Relaxed crystal structures

FePd6 (C2/m), relaxed in r2SCAN:
{"group": "C2/m", "cell": {"a": 8.673, "b": 3.897, "c": 6.121, "beta": 98.06}, "sites": [["Fe", "2a", 0, 0, 0], ["Pd", "4i", 0.1425, 0, 0.4214], ["Pd", "4i", 0.2847, 0, 0.8615], ["Pd", "4i", 0.4322, 0, 0.2803]]}

Fe2Al7Si2 (P21/c), relaxed in r2SCAN:
{"group": "P2_1/c", "cell": {"a": 6.099, "b": 6.128, "c": 8.401, "beta": 93.42}, "sites": [["Fe", "4e", 0.2747, 0.6241, 0.3254], ["Al", "2a", 0, 0, 0], ["Si", "4e", 0.4046, 0.9744, 0.2713], ["Al", "4e", 0.0902, 0.2825, 0.2339], ["Al", "4e", 0.3946, 0.1887, 0.9943], ["Al", "4e", 0.2167, 0.6104, 0.0377]]}

Fe3CoBe16Si4 (P-43m), relaxed in r2SCAN:
{"group": "P-43m", "cell": {"a": 5.824}, "sites": [["Co", "1a", 0, 0, 0], ["Fe", "3c", 0, 0.5, 0.5], ["Si", "4e", 0.252, 0.252, 0.252], ["Be", "4e", 0.6258, 0.6258, 0.6258], ["Be", "12i", 0.1264, 0.1264, 0.6249]]}

Nb4Fe3CoSb4 (P-43m), relaxed in r2SCAN:
{"group": "P-43m", "cell": {"a": 5.928}, "sites": [["Co", "1a", 0, 0, 0], ["Fe", "3c", 0, 0.5, 0.5], ["Sb", "4e", 0.2488, 0.2488, 0.2488], ["Nb", "4e", 0.7482, 0.7482, 0.7482]]}

Nb8Fe7CoSb8 (F-43m), relaxed in r2SCAN:
{"group": "F-43m", "cell": {"a": 11.851}, "sites": [["Co", "4a", 0, 0, 0], ["Fe", "4b", 0.5, 0.5, 0.5], ["Fe", "24g", -0.0009, 0.25, 0.25], ["Sb", "16e", 0.1251, 0.1251, 0.1251], ["Sb", "16e", 0.6245, 0.6245, 0.6245], ["Nb", "16e", 0.874, 0.874, 0.874], ["Nb", "16e", 0.3751, 0.3751, 0.3751]]}

Nb8Fe7IrSb8 (F-43m), relaxed in r2SCAN:
{"group": "F-43m", "cell": {"a": 11.926}, "sites": [["Ir", "4a", 0, 0, 0], ["Fe", "4b", 0.5, 0.5, 0.5], ["Fe", "24g", -0.0017, 0.25, 0.25], ["Sb", "16e", 0.1289, 0.1289, 0.1289], ["Sb", "16e", 0.6242, 0.6242, 0.6242], ["Nb", "16e", 0.8715, 0.8715, 0.8715], ["Nb", "16e", 0.376, 0.376, 0.376]]}

Nb8Fe7IrSb8 (Imm2), relaxed in r2SCAN:
{"group": "Imm2", "cell": {"a": 8.437, "b": 8.38, "c": 12.053}, "sites": [["Ir", "2a", 0, 0, 0.2566], ["Fe", "2a", 0, 0, 0.5021], ["Fe", "2b", 0, 0.5, 0.5011], ["Fe", "2b", 0, 0.5, 0.0026], ["Fe", "8e", 0.2465, 0.2451, 0.2485], ["Sb", "4c", 0.2554, 0, 0.1181], ["Sb", "4d", 0, 0.2488, 0.8662], ["Sb", "4c", 0.253, 0, 0.6305], ["Sb", "4d", 0, 0.266, 0.3769], ["Nb", "4c", 0.236, 0, 0.8824], ["Nb", "4d", 0, 0.2437, 0.1033], ["Nb", "4c", 0.257, 0, 0.3832], ["Nb", "4d", 0, 0.2494, 0.6222]]}

Nb8Fe7IrSb8 (R3m), relaxed in r2SCAN:
{"group": "R3m", "cell": {"a": 8.606, "c": 20.241}, "sites": [["Nb", "3a", 0, 0, 0.997], ["Fe", "3a", 0, 0, 0.5223], ["Fe", "9b", 0.5034, 0.4966, 0.025], ["Fe", "9b", 0.5041, 0.4959, 0.523], ["Sb", "3a", 0, 0, 0.1419], ["Sb", "3a", 0, 0, 0.6473], ["Sb", "9b", 0.4996, 0.5004, 0.1511], ["Sb", "9b", 0.5132, 0.4868, 0.6521], ["Ir", "3a", 0, 0, 0.8773], ["Nb", "3a", 0, 0, 0.4036], ["Nb", "9b", 0.4982, 0.5018, 0.898], ["Nb", "9b", 0.4935, 0.5065, 0.398]]}
